Relaxed crystal structures

Ta6Mo5Ir (Immm), relaxed in r2SCAN:
{"group": "Immm", "cell": {"a": 4.539, "b": 6.407, "c": 13.626}, "sites": [["Ta", "4g", 0, 0.2472, 0], ["Ta", "8l", 0, 0.2515, 0.3326], ["Mo", "2b", 0, 0.5, 0.5], ["Mo", "4i", 0, 0, 0.1668], ["Mo", "4j", 0.5, 0, 0.3357], ["Ir", "2c", 0.5, 0.5, 0]]}

Sc3TaRu4 (I4/mmm), relaxed in r2SCAN:
{"group": "I4/mmm", "cell": {"a": 4.489, "c": 12.741}, "sites": [["Sc", "2a", 0, 0, 0], ["Sc", "4e", 0, 0, 0.2489], ["Ta", "2b", 0, 0, 0.5], ["Ru", "8g", 0, 0.5, 0.1206]]}

Sc3TaRu4 (Im-3m), relaxed in r2SCAN:
{"group": "Im-3m", "cell": {"a": 6.348}, "sites": [["Ta", "2a", 0, 0, 0], ["Sc", "6b", 0, 0.5, 0.5], ["Ru", "8c", 0.25, 0.25, 0.25]]}

Ta5Re3 (P4/mmm), relaxed in r2SCAN:
{"group": "P4/mmm", "cell": {"a": 3.196, "c": 13.012}, "sites": [["Ta", "1a", 0, 0, 0], ["Ta", "2g", 0, 0, 0.2431], ["Ta", "2h", 0.5, 0.5, 0.3789], ["Re", "1b", 0, 0, 0.5], ["Re", "2h", 0.5, 0.5, 0.1228]]}

Ta5Re3 (Im-3m), relaxed in r2SCAN:
{"group": "Im-3m", "cell": {"a": 6.418}, "sites": [["Ta", "2a", 0, 0, 0], ["Re", "6b", 0, 0.5, 0.5], ["Ta", "8c", 0.25, 0.25, 0.25]]}

Ta6Mo5Co (Immm), relaxed in r2SCAN:
{"group": "Immm", "cell": {"a": 4.509, "b": 6.386, "c": 13.577}, "sites": [["Ta", "4g", 0, 0.2507, 0], ["Ta", "8l", 0, 0.2498, 0.3342], ["Mo", "2b", 0, 0.5, 0.5], ["Mo", "4i", 0, 0, 0.1669], ["Mo", "4j", 0.5, 0, 0.3363], ["Co", "2c", 0.5, 0.5, 0]]}

TaV4Tc3 (Im-3m), relaxed in r2SCAN:
{"group": "Im-3m", "cell": {"a": 6.077}, "sites": [["Ta", "2a", 0, 0, 0], ["Tc", "6b", 0, 0.5, 0.5], ["V", "8c", 0.25, 0.25, 0.25]]}
